Relaxed surfaces of Zr3N8Sc4Rb (P63/mmc)

Miller indices refer to the conventional cell with roughly a = 3.2 Å, c = 44.9 Å. A slab's termination, or an adsorbate's site, needn't be the most stable one. Unless it was free, the lattice is the bulk crystal's, which may come from another functional.

A (0001) slab (32 N, 4 Rb, 16 Sc and 12 Zr atoms), relaxed in r2SCAN:
64
Lattice="3.2384 0 0 0 5.609 0 0 0 60.6795" pbc="T T F"
Rb 1.619 4.747 8.107
N 0 3.76 10.233
N 1.619 0.906 10.284
Zr 0 0.005 11.244
Zr 1.619 2.788 11.162
N 0 1.871 12.689
N 1.619 4.667 12.71
Sc 1.619 0.937 13.93
Sc 0 3.732 13.916
N 0 0 15.266
N 1.619 2.798 15.267
Sc 0 1.868 16.494
Sc 1.619 4.671 16.492
N 1.619 0.931 17.854
N 0 3.737 17.852
Zr 1.619 2.803 19.147
Zr 0 5.607 19.147
N 0 1.868 20.443
N 1.619 4.673 20.443
Sc 1.619 0.933 21.781
Sc 0 3.737 21.781
N 1.619 2.804 23.04
N 0 5.608 23.04
Sc 0 1.868 24.339
Sc 1.619 4.673 24.339
N 1.619 0.934 25.611
N 0 3.738 25.611
Zr 1.619 2.803 27.06
Zr 0 5.608 27.06
N 0 1.869 28.053
N 1.619 4.673 28.053
Rb 1.619 0.934 30.34
Rb 0 3.738 30.34
N 0 1.869 32.626
N 1.619 4.673 32.626
Zr 1.619 2.803 33.62
Zr 0 5.608 33.62
N 1.619 0.934 35.069
N 0 3.738 35.069
Sc 0 1.868 36.34
Sc 1.619 4.673 36.34
N 1.619 2.803 37.64
N 0 5.608 37.64
Sc 1.619 0.933 38.898
Sc 0 3.737 38.898
N 0 1.868 40.237
N 1.619 4.673 40.236
Zr 1.619 2.802 41.533
Zr 0 5.607 41.532
N 1.619 0.932 42.828
N 0 3.736 42.826
Sc 0 1.867 44.188
Sc 1.619 4.673 44.185
N 1.619 2.805 45.413
N 0 5.602 45.412
Sc 0 3.741 46.749
Sc 1.619 0.928 46.763
N 0 1.862 47.969
N 1.619 4.676 47.991
Zr 1.619 2.809 49.436
Zr 0 5.592 49.517
N 1.619 0.956 50.446
N 0 3.71 50.396
Rb 0 1.943 52.573

A (10-10) slab (64 N, 8 Rb, 32 Sc and 24 Zr atoms), relaxed in r2SCAN with the first 42 atoms held:
128
Lattice="3.2384 0 0 0 44.7795 0 0 0 26.1832" pbc="T T F"
Zr 0 0 11.689
N 0 3.894 11.689
Zr 0 7.914 11.689
Zr 0 14.476 11.689
N 0 18.496 11.689
Zr 0 22.39 11.689
N 0 26.284 11.689
Zr 0 30.304 11.689
Zr 0 36.865 11.689
N 0 40.885 11.689
N 1.619 1.3 12.624
Sc 1.619 5.193 12.624
N 1.619 8.907 12.624
N 1.619 13.482 12.624
Sc 1.619 17.197 12.624
N 1.619 21.09 12.624
Sc 1.619 25.023 12.624
N 1.619 28.854 12.624
Rb 1.619 33.585 12.624
N 1.619 38.315 12.624
Sc 1.619 42.146 12.624
Sc 0 2.634 13.559
N 0 6.464 13.559
Rb 0 11.195 13.559
N 0 15.925 13.559
Sc 0 19.756 13.559
N 0 23.69 13.559
Sc 0 27.583 13.559
N 0 31.297 13.559
N 0 35.872 13.559
Sc 0 39.586 13.559
N 0 43.479 13.559
Zr 1.619 0 14.494
N 1.619 3.894 14.494
Zr 1.619 7.914 14.494
Zr 1.619 14.476 14.494
N 1.619 18.496 14.494
Zr 1.619 22.39 14.494
N 1.619 26.284 14.494
Zr 1.619 30.304 14.494
Zr 1.619 36.865 14.494
N 1.619 40.885 14.494
N 0 29.635 7.629
N 0 37.534 7.629
Rb 0 11.195 7.663
Sc 0 2.665 8.223
Sc 0 19.725 8.223
Sc 0 27.576 8.153
Sc 0 39.594 8.153
N 0 6.543 8.271
N 0 15.847 8.271
N 0 23.649 8.262
N 0 43.52 8.262
Zr 1.619 22.584 8.81
Zr 1.619 44.585 8.81
Zr 1.619 7.667 8.919
Zr 1.619 14.722 8.919
N 1.619 26.511 8.909
Zr 1.619 30.043 8.866
Zr 1.619 37.126 8.866
N 1.619 40.658 8.909
N 1.619 3.698 8.958
N 1.619 18.692 8.958
Rb 0 33.585 9.36
Sc 0 5.2 9.756
N 0 8.943 9.824
N 0 13.447 9.824
Sc 0 17.19 9.756
Sc 0 25.052 9.754
Sc 0 42.117 9.754
N 0 1.316 9.879
N 0 21.074 9.879
N 0 28.783 10.015
N 0 38.386 10.015
N 1.619 31.302 10.569
N 1.619 35.867 10.569
Rb 1.619 11.195 10.699
Sc 1.619 2.619 10.815
N 1.619 6.453 10.755
N 1.619 15.937 10.755
Sc 1.619 19.771 10.815
N 1.619 23.703 10.764
N 1.619 43.466 10.764
Sc 1.619 27.572 10.854
Sc 1.619 39.598 10.854
Sc 0 5.182 15.329
Sc 0 17.208 15.329
N 0 1.313 15.42
N 0 21.076 15.42
Sc 0 25.009 15.369
N 0 28.842 15.428
N 0 38.327 15.428
Sc 0 42.16 15.369
Rb 0 33.585 15.484
N 0 8.912 15.614
N 0 13.477 15.614
N 1.619 6.394 16.169
N 1.619 15.996 16.169
N 1.619 23.706 16.305
N 1.619 43.464 16.305
Sc 1.619 2.662 16.429
Sc 1.619 19.728 16.429
Sc 1.619 27.59 16.427
N 1.619 31.333 16.359
N 1.619 35.836 16.359
Sc 1.619 39.579 16.427
Rb 1.619 11.195 16.823
N 0 26.088 17.226
N 0 41.082 17.226
N 0 4.121 17.274
Zr 0 7.654 17.317
Zr 0 14.736 17.317
N 0 18.268 17.274
Zr 0 30.057 17.264
Zr 0 37.112 17.264
Zr 0 0.194 17.373
Zr 0 22.196 17.373
N 1.619 1.26 17.922
N 1.619 21.13 17.922
N 1.619 28.933 17.912
N 1.619 38.236 17.912
Sc 1.619 5.186 18.03
Sc 1.619 17.204 18.03
Sc 1.619 25.055 17.96
Sc 1.619 42.114 17.96
Rb 1.619 33.585 18.521
N 1.619 7.245 18.554
N 1.619 15.145 18.554

A (10-11) slab (64 N, 8 Rb, 32 Sc and 24 Zr atoms), relaxed in r2SCAN with the first 47 atoms held:
128
Lattice="3.2384 0 0 1.6192 44.8672 0 0 0 26.9253" pbc="T T F"
Sc 1.619 27.237 11.603
Sc 3.238 41.83 11.58
Zr 3.238 14.097 11.716
N 1.619 0.889 11.826
N 1.619 30.944 11.835
N 3.238 18.109 11.968
Sc 1.619 4.774 12.069
N 1.619 35.51 12.121
Zr 3.238 21.995 12.211
N 1.619 8.481 12.301
Sc 1.619 39.217 12.353
N 3.238 25.882 12.454
N 1.619 13.047 12.587
N 1.619 43.102 12.596
Zr 3.238 29.894 12.706
Sc 3.238 2.161 12.842
Sc 1.619 16.754 12.819
N 3.238 5.984 13.082
N 1.619 20.639 13.063
Zr 3.238 36.443 13.116
Sc 1.619 24.565 13.309
Rb 3.238 10.706 13.377
N 3.238 40.455 13.367
N 1.619 28.389 13.548
Zr 3.238 44.341 13.61
N 3.238 15.427 13.673
Rb 1.619 33.11 13.844
N 1.619 3.361 13.854
Sc 3.238 19.25 13.912
Zr 1.619 7.373 14.105
N 1.619 37.831 14.139
N 3.238 23.176 14.158
Sc 3.238 27.061 14.402
Sc 1.619 41.654 14.379
Zr 1.619 13.921 14.515
N 3.238 0.713 14.625
N 3.238 30.768 14.634
N 1.619 17.934 14.767
Sc 3.238 4.599 14.868
N 3.238 35.334 14.92
Zr 1.619 21.82 15.01
N 3.238 8.306 15.1
Sc 3.238 39.041 15.152
N 1.619 25.707 15.253
N 3.238 12.872 15.386
N 3.238 42.927 15.395
Zr 1.619 29.719 15.505
Rb 1.619 33.43 7.712
Zr 3.238 44.682 8.155
N 3.238 15.709 8.382
N 1.619 28.601 8.361
N 1.619 3.716 8.598
Sc 3.238 19.529 8.599
Zr 1.619 7.591 8.681
N 3.238 23.393 8.848
Zr 1.619 14.527 8.944
Sc 3.238 27.547 8.92
N 1.619 38.26 8.923
N 3.238 0.87 9.015
Sc 1.619 42.036 8.95
N 3.238 31.327 9.073
Sc 3.238 4.714 9.186
N 1.619 18.49 9.241
N 3.238 8.587 9.318
N 3.238 35.418 9.317
Zr 1.619 22.374 9.396
Zr 1.619 30.197 9.732
Sc 3.238 39.115 9.669
N 3.238 13.281 9.815
N 3.238 43.252 9.78
N 1.619 26.079 9.853
Sc 1.619 2.359 10.008
Sc 3.238 16.904 9.968
Rb 1.619 11.042 10.113
Zr 1.619 36.411 10.054
N 1.619 6.283 10.204
N 3.238 20.763 10.327
Sc 3.238 24.875 10.378
N 1.619 40.783 10.55
Zr 1.619 44.53 10.831
N 1.619 15.647 10.878
N 3.238 28.561 10.89
Rb 3.238 33.267 10.988
N 3.238 3.526 11.102
Sc 1.619 19.413 11.179
Zr 3.238 7.545 11.398
N 1.619 23.254 11.43
N 3.238 38.079 11.498
Sc 1.619 1.993 15.571
Sc 3.238 16.543 15.551
N 1.619 5.734 15.721
N 3.238 20.468 15.841
Zr 1.619 36.295 15.808
Sc 3.238 24.319 16.039
N 1.619 40.214 16.071
Rb 1.619 10.473 16.221
N 1.619 15.286 16.54
N 3.238 28.221 16.505
N 3.238 3.051 16.625
Zr 1.619 43.993 16.573
Sc 1.619 19.092 16.732
N 1.619 23.048 16.901
N 3.238 37.511 16.888
Sc 1.619 26.75 17.121
Zr 3.238 7.393 17.202
Rb 3.238 32.977 17.268
N 1.619 0.675 17.422
Zr 3.238 13.521 17.37
Sc 1.619 4.684 17.537
N 3.238 17.608 17.494
Sc 3.238 41.456 17.502
N 1.619 30.458 17.677
Sc 1.619 39.028 17.824
N 1.619 8.406 17.92
Zr 3.238 21.469 17.89
N 1.619 42.656 17.928
N 3.238 25.433 17.953
Sc 3.238 1.743 18.12
Sc 1.619 16.521 18.134
N 1.619 35.386 18.096
N 1.619 12.628 18.199
Zr 3.238 29.369 18.23
N 3.238 5.538 18.303
N 1.619 20.374 18.353
Zr 3.238 36.485 18.587
Sc 1.619 24.237 18.658
N 3.238 39.717 18.715
Rb 3.238 10.299 19.492

A (10-12) slab (64 N, 8 Rb, 32 Sc and 24 Zr atoms), relaxed in r2SCAN with the first 49 atoms held:
128
Lattice="3.2384 0 0 0 45.1294 0 0 0 27.049" pbc="T T F"
Zr 0 21.519 11.499
Zr 1.619 44.084 11.499
N 0 37.553 11.623
N 1.619 30.474 11.678
Sc 1.619 16.25 11.781
N 1.619 2.818 11.983
Rb 0 10.179 11.963
N 0 25.383 11.983
Sc 0 41.354 12.099
N 1.619 35.013 12.247
N 1.619 20.113 12.265
Zr 1.619 6.807 12.482
Zr 0 29.372 12.482
N 0 0.128 12.588
N 0 14.872 12.55
Sc 1.619 38.698 12.708
Sc 1.619 24.016 12.754
Sc 0 18.673 13.027
Sc 0 3.991 13.072
N 1.619 27.817 13.23
N 1.619 42.561 13.192
Zr 1.619 13.318 13.298
Zr 0 35.882 13.298
N 0 7.676 13.533
N 0 22.577 13.516
Sc 1.619 1.335 13.681
N 1.619 17.307 13.798
Rb 1.619 32.511 13.818
N 0 39.871 13.798
Sc 0 26.44 13.999
N 0 12.216 14.102
N 1.619 5.136 14.157
Zr 1.619 21.17 14.282
Zr 0 43.735 14.282
N 1.619 37.205 14.406
N 0 30.125 14.461
Sc 0 15.901 14.564
Rb 1.619 9.83 14.745
N 0 2.47 14.766
N 1.619 25.034 14.766
Sc 1.619 41.006 14.882
N 0 19.764 15.048
N 0 34.664 15.03
Zr 0 6.458 15.265
N 1.619 14.524 15.333
Zr 1.619 29.023 15.265
N 1.619 44.909 15.371
Sc 0 23.667 15.536
Sc 0 38.35 15.491
Rb 1.619 33.37 7.732
Rb 1.619 10.423 8.056
N 0 42.368 8.175
N 0 23.063 8.272
Sc 1.619 1.967 8.35
N 1.619 17.705 8.597
Zr 0 44.254 8.648
N 0 12.365 8.698
Zr 1.619 21.9 8.732
Sc 0 27.006 8.704
N 1.619 5.865 8.905
N 0 30.891 8.884
Sc 0 16.537 9.08
N 0 2.881 9.192
N 1.619 37.984 9.166
N 1.619 25.871 9.251
N 0 35.121 9.429
Sc 1.619 41.744 9.368
N 0 20.548 9.646
Zr 0 6.915 9.717
Zr 1.619 29.952 9.658
N 1.619 0.43 9.85
N 1.619 15.157 9.923
Sc 0 24.314 9.881
Sc 0 38.819 9.966
Sc 1.619 18.958 10.142
Sc 1.619 4.358 10.2
Zr 1.619 36.122 10.234
Zr 0 13.572 10.331
N 0 28.13 10.374
N 0 42.979 10.622
N 1.619 22.925 10.742
N 1.619 7.998 10.782
Sc 0 1.667 10.955
Rb 0 32.938 10.965
N 1.619 40.341 11.039
N 0 17.673 11.129
Sc 1.619 26.804 11.283
N 0 5.444 11.351
N 1.619 12.583 11.402
Sc 1.619 18.31 15.735
Sc 1.619 3.634 15.766
N 0 42.183 15.825
Zr 0 12.96 16.006
N 0 27.426 16.007
Zr 1.619 35.531 15.985
N 1.619 22.214 16.287
N 1.619 7.31 16.503
Sc 0 0.962 16.561
N 0 16.947 16.615
N 1.619 39.374 16.596
N 0 4.732 16.735
Sc 1.619 26.101 16.836
N 1.619 11.894 17.076
Zr 0 20.732 17.059
Rb 0 31.983 17.101
Sc 1.619 15.549 17.243
N 1.619 29.726 17.218
N 0 36.87 17.257
Zr 1.619 43.48 17.343
N 0 24.482 17.481
N 1.619 2.357 17.565
Sc 0 40.87 17.613
N 1.619 19.363 17.751
N 0 44.592 17.859
Zr 1.619 5.832 18.028
Zr 0 28.417 18.003
N 1.619 34.479 18.045
Rb 0 9.333 18.117
N 0 14.175 18.113
Sc 1.619 23.405 18.128
Sc 1.619 38.068 18.123
Sc 0 3.296 18.447
Sc 0 18.054 18.407
N 1.619 41.72 18.383
N 1.619 27.202 18.495
Zr 1.619 12.92 18.749
Zr 0 35.432 18.77
N 0 5.291 19.207

A (10-13) slab (64 N, 8 Rb, 32 Sc and 24 Zr atoms), relaxed in r2SCAN with the first 48 atoms held:
128
Lattice="3.2384 0 0 1.6192 45.563 0 0 0 26.7891" pbc="T T F"
N 3.238 14.27 11.433
N 1.619 39.664 11.449
N 1.619 19.518 11.468
N 3.238 24.796 11.509
N 1.619 29.896 11.516
Sc 1.619 0.689 11.735
N 3.238 36.966 11.893
N 3.238 7.028 11.975
Zr 1.619 12.673 12.084
Sc 3.238 18.035 12.141
Sc 1.619 23.385 12.195
Zr 1.619 43.492 12.168
Zr 3.238 28.747 12.251
N 1.619 4.454 12.443
N 1.619 34.392 12.36
Sc 3.238 40.731 12.6
N 3.238 11.524 12.82
N 1.619 16.624 12.827
N 3.238 1.756 12.887
N 3.238 21.902 12.867
N 1.619 27.15 12.902
Sc 1.619 38.042 13.046
Rb 1.619 9.103 13.316
N 3.238 44.597 13.327
Sc 3.238 15.175 13.506
Zr 1.619 20.451 13.546
Zr 3.238 35.196 13.463
Zr 3.238 5.707 13.629
Sc 3.238 25.728 13.586
Rb 1.619 31.799 13.776
N 1.619 41.868 13.765
Sc 1.619 2.86 14.045
N 1.619 13.753 14.19
N 3.238 19.001 14.224
N 3.238 39.147 14.205
N 1.619 24.278 14.265
N 3.238 29.378 14.272
Sc 3.238 0.172 14.492
N 1.619 36.448 14.649
N 1.619 6.51 14.731
Zr 3.238 12.155 14.841
Sc 1.619 17.518 14.897
Zr 3.238 42.974 14.924
Sc 3.238 22.867 14.951
Zr 1.619 28.229 15.007
N 3.238 33.874 15.117
N 3.238 3.937 15.199
Sc 1.619 40.213 15.356
Rb 1.619 32.151 7.143
Zr 3.238 6.494 8.212
Sc 3.238 16.173 8.188
Zr 1.619 21.426 8.159
Zr 3.238 36.384 8.153
Sc 3.238 26.578 8.317
N 1.619 43.067 8.511
Sc 1.619 3.793 8.677
N 1.619 14.921 8.691
N 3.238 30.444 8.723
N 3.238 20.078 8.753
N 1.619 25.365 8.823
N 1.619 7.417 9
N 1.619 37.288 9.013
N 3.238 40.125 8.975
Sc 3.238 1.113 9.153
Zr 3.238 43.845 9.349
Sc 1.619 18.671 9.44
Zr 3.238 13.403 9.479
Sc 3.238 23.898 9.512
Zr 1.619 29.427 9.47
N 3.238 34.984 9.517
Sc 1.619 41.157 9.513
N 3.238 4.931 9.607
N 1.619 12.196 9.9
N 3.238 17.143 10.042
N 1.619 2.248 10.12
Rb 3.238 9.754 10.059
N 1.619 22.446 10.095
N 3.238 27.621 10.058
Sc 3.238 38.708 10.267
N 1.619 45.207 10.639
Zr 3.238 20.994 10.796
Rb 3.238 32.397 10.808
Zr 1.619 35.74 10.762
Sc 1.619 15.787 10.851
Sc 1.619 26.277 10.919
Zr 1.619 6.202 10.968
N 3.238 42.505 11.109
Sc 3.238 3.341 11.419
N 1.619 1.174 15.428
N 3.238 16.136 15.433
N 1.619 10.985 15.544
N 1.619 21.37 15.473
N 3.238 26.684 15.616
Sc 3.238 37.408 15.831
N 1.619 43.911 15.963
Rb 3.238 8.618 16.165
Zr 1.619 34.554 16.218
Sc 1.619 14.6 16.363
Sc 1.619 25.119 16.425
Zr 3.238 19.911 16.496
N 3.238 41.247 16.513
Zr 1.619 5.381 16.675
Sc 3.238 2.431 16.824
N 3.238 13.156 16.799
N 1.619 18.527 16.797
N 3.238 23.755 16.811
N 1.619 38.772 16.934
N 1.619 28.864 17.047
N 1.619 3.51 17.472
N 3.238 36.098 17.456
Sc 3.238 45.386 17.472
N 3.238 6.336 17.56
Zr 1.619 11.592 17.574
Sc 3.238 16.961 17.585
Sc 1.619 22.345 17.659
Zr 3.238 27.509 17.659
Zr 1.619 42.67 17.744
Rb 3.238 31.388 17.761
Sc 3.238 39.6 17.834
N 3.238 0.753 18.03
N 1.619 15.87 17.972
N 3.238 21.153 18.036
N 1.619 33.815 18.093
N 1.619 26.308 18.171
N 3.238 10.523 18.294
N 3.238 43.468 18.55
Sc 1.619 35.62 18.717
Rb 1.619 8.162 19.356
